Relaxed surfaces of ScNb2O6 (P42/mnm)

Miller indices refer to the conventional cell with roughly a = 4.8 Å, c = 9.3 Å. A slab's termination, or an adsorbate's site, needn't be the most stable one. Unless it was free, the lattice is the bulk crystal's, which may come from another functional.

A (110) slab (16 Nb, 48 O and 8 Sc atoms, net moment 2 μB), relaxed in r2SCAN:
72
Lattice="6.7569 0 0 0 9.3733 0 0 0 27.699" pbc="T T F"
O 0 0.001 7.398
O 0 3.042 7.416
O 0 6.333 7.415
Nb 0 1.598 8.5
Nb 0 7.776 8.5
O 2.076 1.685 8.602
O 4.681 1.685 8.602
Sc 0 4.688 8.627
O 2.104 4.688 8.572
O 4.653 4.688 8.572
O 2.076 7.69 8.601
O 4.681 7.69 8.601
Sc 3.378 0.001 8.751
Nb 3.378 3.186 9.05
Nb 3.378 6.19 9.05
O 0 0.001 9.909
O 0 3.027 10.062
O 0 6.348 10.062
O 3.378 0.001 10.673
O 3.378 3.129 10.861
O 3.378 6.246 10.861
Sc 0 0.001 11.907
O 1.401 1.668 12.071
O 5.356 1.668 12.071
Nb 0 3.087 12.073
O 1.276 4.687 12.116
O 5.481 4.687 12.116
Nb 0 6.288 12.073
O 1.401 7.707 12.071
O 5.356 7.707 12.071
Nb 3.378 1.324 12.237
Nb 3.378 8.051 12.237
Sc 3.378 4.687 12.437
O 3.378 3.019 13.644
O 3.378 6.356 13.644
O 3.378 0.001 13.74
O 0 0.001 13.959
O 0 3.019 14.055
O 0 6.356 14.055
Sc 0 4.687 15.262
Nb 0 1.324 15.462
Nb 0 8.051 15.462
O 1.978 1.668 15.628
O 4.779 1.668 15.628
Nb 3.378 3.087 15.626
O 2.102 4.687 15.583
O 4.655 4.687 15.583
Nb 3.378 6.288 15.626
O 1.978 7.707 15.628
O 4.779 7.707 15.628
Sc 3.378 0.001 15.792
O 0 3.129 16.838
O 0 6.246 16.838
O 0 0.001 17.026
O 3.378 3.027 17.637
O 3.378 6.348 17.637
O 3.378 0.001 17.79
Nb 0 3.186 18.649
Nb 0 6.19 18.649
Sc 0 0.001 18.948
O 1.303 1.685 19.097
O 5.454 1.685 19.097
O 1.274 4.688 19.127
Sc 3.378 4.688 19.072
O 5.482 4.688 19.127
O 1.303 7.69 19.098
O 5.454 7.69 19.098
Nb 3.378 1.598 19.199
Nb 3.378 7.776 19.199
O 3.378 0.001 20.301
O 3.378 3.042 20.283
O 3.378 6.333 20.284

A (100) slab (12 Nb, 36 O and 6 Sc atoms, net moment 1.8 μB), relaxed in r2SCAN:
54
Lattice="4.7779 0 0 0 9.3733 0 0 0 28.7281" pbc="T T F"
O 1.877 2.947 7.338
O 1.877 6.425 7.338
O 1.662 -0.001 7.5
Sc 2.481 4.686 8.274
Nb 2.251 1.564 8.487
Nb 2.251 7.807 8.486
O 3.481 -0.001 9.151
O 3.514 3.03 9.25
O 3.515 6.342 9.249
O 1.09 4.686 9.653
O 1.003 1.613 9.834
O 1.003 7.759 9.834
Sc 4.678 -0.001 10.818
Nb 4.749 3.368 10.758
Nb 4.749 6.005 10.758
O 3.691 1.621 11.716
O 3.604 4.686 11.749
O 3.691 7.752 11.716
O 1.304 3.024 12.218
O 1.305 6.349 12.218
O 1.373 0 12.276
Nb 2.362 1.606 13.093
Nb 2.362 7.767 13.093
Sc 2.248 4.687 13.247
O 3.124 0 14.069
O 3.21 3.023 14.147
O 3.21 6.35 14.148
O 0.821 1.664 14.581
O 0.821 7.71 14.58
O 0.735 4.687 14.659
Sc 4.637 0 15.481
Nb 4.751 3.081 15.635
Nb 4.751 6.293 15.635
O 3.693 1.662 16.51
O 3.762 4.687 16.452
O 3.693 7.711 16.51
O 1.215 0 16.979
O 1.302 3.066 17.012
O 1.302 6.308 17.012
Sc 2.289 4.687 17.91
Nb 2.36 1.319 17.97
Nb 2.36 8.055 17.971
O 3.392 3.074 18.894
O 3.392 6.301 18.894
O 3.479 0.001 19.075
O 1.125 1.657 19.479
O 1.126 7.718 19.479
O 1.092 4.687 19.577
Nb 4.64 3.122 20.241
Nb 4.64 6.253 20.242
Sc 0.092 0.001 20.454
O 4.05 4.687 21.228
O 4.266 1.739 21.39
O 4.266 7.635 21.39
